Relaxed point defects in GaSb2Al5As4 (P-4m2)

Each is one defect in a periodic cell, named by the atoms that it adds and removes. Nearby atoms may have rearranged, and its site needn't be the most stable one. Unless it was free, the lattice is the bulk crystal's, which may come from another functional.

One interstitial H atom (Al40As32Ga8HSb16, charge +1), loosely relaxed in r2SCAN+rVV10:
97
Lattice="8.2423 8.2423 0 -8.2423 8.2423 0 0 0 17.4076" pbc="T T T"
Ga -4.141 4.141 0.001
Ga 4.106 4.145 0.005
Ga -4.137 8.241 0.003
Ga 4.1 8.248 -0.001
Ga -0.021 8.267 0.001
Ga -0.021 12.39 0.001
Sb -0.271 2.083 1.402
Sb -4.123 6.191 1.592
Sb -0.012 6.208 1.591
Sb 4.117 6.198 1.591
Sb -4.035 10.313 1.583
Sb 0.036 10.328 1.581
Sb 4.18 10.316 1.585
Sb -0.012 14.447 1.592
H 1.441 2.092 1.839
Al -6.185 6.186 3.193
Al -2.068 6.203 3.211
Al 2.057 6.207 3.193
Al 6.174 6.193 3.21
Al -1.997 10.32 3.24
Al 2.093 10.318 3.212
Al -2.073 2.077 3.336
Al -5.979 10.318 3.355
As -2.073 4.161 4.621
As 2.034 4.157 4.598
As -6.209 8.237 4.598
As 6.172 8.234 4.621
As -2.067 8.254 4.596
As 2.055 8.254 4.585
As -2.066 12.385 4.597
As 2.054 12.382 4.585
Al -0.02 4.139 5.998
Al 4.117 4.14 5.977
Al -4.126 8.255 5.978
Al -0.005 8.257 5.969
Al 4.098 8.253 5.984
Al 8.223 8.255 5.999
Al -0.005 12.376 5.971
Al 4.096 12.385 5.985
As -0.018 2.077 7.346
As -4.139 6.2 7.347
As -0.009 6.203 7.346
As 4.103 6.194 7.346
As -4.138 10.318 7.334
As -0.014 10.316 7.334
As 4.103 10.318 7.341
As -0.009 14.431 7.345
Al 2.044 2.074 8.714
Al -6.197 6.198 8.723
Al -2.075 6.2 8.718
Al 2.045 6.195 8.724
Al 6.168 6.192 8.717
Al -2.073 10.318 8.711
Al 2.042 10.317 8.714
Al 6.16 10.317 8.721
As -2.081 4.138 10.086
As 2.038 4.13 10.082
As -6.204 8.261 10.084
As -2.076 8.26 10.084
As 2.042 8.259 10.084
As 6.161 8.253 10.084
As -2.077 12.375 10.085
As 2.042 12.376 10.083
Al 4.098 4.127 11.448
Al -4.143 8.264 11.446
Al -0.02 4.136 11.455
Al -0.015 8.258 11.457
Al 4.099 8.254 11.454
Al 8.221 8.252 11.455
Al -0.015 12.375 11.457
Al 4.098 12.381 11.454
As -0.024 2.073 12.827
As -4.159 6.208 12.816
As -0.019 6.197 12.831
As 4.085 6.185 12.816
As -4.141 10.317 12.831
As -0.022 10.316 12.833
As 4.093 10.318 12.823
As -0.019 14.435 12.832
Al 2.036 2.076 14.196
Al -2.098 6.222 14.175
Al 2.04 6.196 14.214
Al 6.145 6.167 14.177
Al -2.081 10.315 14.211
Al 2.039 10.318 14.208
Al 6.154 10.315 14.19
Al 2.039 14.437 14.215
Sb 2.047 4.126 15.83
Sb -2.128 4.16 15.773
Sb 6.117 8.23 15.775
Sb -6.196 8.268 15.827
Sb -2.08 8.255 15.827
Sb 2.037 8.26 15.831
Sb -2.082 12.374 15.828
Sb 2.038 12.375 15.833
Ga -0.065 4.231 17.323
Ga 8.18 8.182 17.323

One interstitial H atom (Al40As32Ga8HSb16, charge -1), loosely relaxed in r2SCAN+rVV10:
97
Lattice="8.2423 8.2423 0 -8.2423 8.2423 0 0 0 17.4076" pbc="T T T"
Ga -4.148 8.298 0.058
Ga 4.143 8.298 0.058
Ga -4.146 12.285 0.056
Ga 4.143 12.284 0.057
Sb -0.005 2.046 1.336
Sb -4.119 6.17 1.555
Sb 0.001 6.156 1.56
Sb 4.123 6.169 1.556
Sb 0.001 10.288 1.58
Sb 0.002 14.422 1.561
Sb -4.315 10.292 1.725
Sb 4.315 10.291 1.725
Al -2.065 6.188 3.18
Al 2.069 6.186 3.18
Al -2.108 10.292 3.156
Al 2.11 10.292 3.156
Al -2.065 14.394 3.18
Al 2.07 14.396 3.18
Al -1.644 2.048 3.372
Al 1.647 2.048 3.368
H 0.002 2.047 4.23
As -2.058 4.168 4.588
As 2.063 4.166 4.588
As -6.177 8.174 4.587
As -2.055 8.242 4.561
As 2.06 8.241 4.559
As 6.183 8.172 4.588
As -2.055 12.341 4.561
As 2.059 12.342 4.56
Al 0.003 4.118 5.946
Al -4.115 8.226 5.937
Al 0.002 8.234 5.937
Al 4.12 8.226 5.936
Al -4.116 12.358 5.936
Al 0.002 12.353 5.938
Al 4.12 12.358 5.934
Al 0.003 16.473 5.941
As 0.004 2.052 7.324
As -4.122 6.17 7.324
As 0.001 6.188 7.331
As 4.122 6.171 7.325
As -4.126 10.292 7.313
As 0.002 10.293 7.314
As 4.129 10.292 7.312
As 0.002 14.4 7.328
Al -2.049 2.05 8.69
Al -2.058 6.176 8.692
Al 2.059 6.176 8.694
Al -6.19 10.293 8.693
Al -2.06 10.292 8.685
Al 2.063 10.292 8.685
Al -2.056 14.409 8.691
Al 2.057 14.409 8.693
As -2.055 4.112 10.066
As 2.053 4.112 10.067
As -6.189 8.231 10.067
As -2.061 8.236 10.067
As 2.06 8.237 10.068
As 6.187 8.231 10.065
As -2.06 12.349 10.067
As 2.059 12.348 10.068
Al -4.126 8.237 11.43
Al -0.001 8.235 11.446
Al 4.126 8.237 11.43
Al -4.127 12.346 11.43
Al -0.001 12.348 11.446
Al 4.125 12.345 11.431
Al -0.002 4.12 11.451
Al -0.002 16.464 11.451
As -0.004 2.049 12.814
As -4.125 6.17 12.788
As -0.003 6.184 12.839
As 4.115 6.17 12.788
As -4.121 10.291 12.812
As -0.005 10.291 12.829
As 4.114 10.291 12.813
As -0.004 14.4 12.838
Al -2.091 6.197 14.199
Al 2.083 6.197 14.202
Al -6.186 10.291 14.191
Al -2.067 10.292 14.214
Al 2.058 10.292 14.213
Al 6.178 10.29 14.193
Al -2.092 14.385 14.196
Al 2.084 14.385 14.199
Sb -2.102 4.126 15.783
Sb 2.098 4.124 15.783
Sb -6.147 8.213 15.783
Sb -2.091 8.243 15.845
Sb 2.084 8.246 15.847
Sb 6.139 8.211 15.781
Sb -2.09 12.341 15.844
Sb 2.085 12.338 15.846
Ga -0.002 4.162 17.291
Ga -0.005 16.414 17.291
Ga -0.003 8.231 17.399
Ga -0.002 12.345 17.4
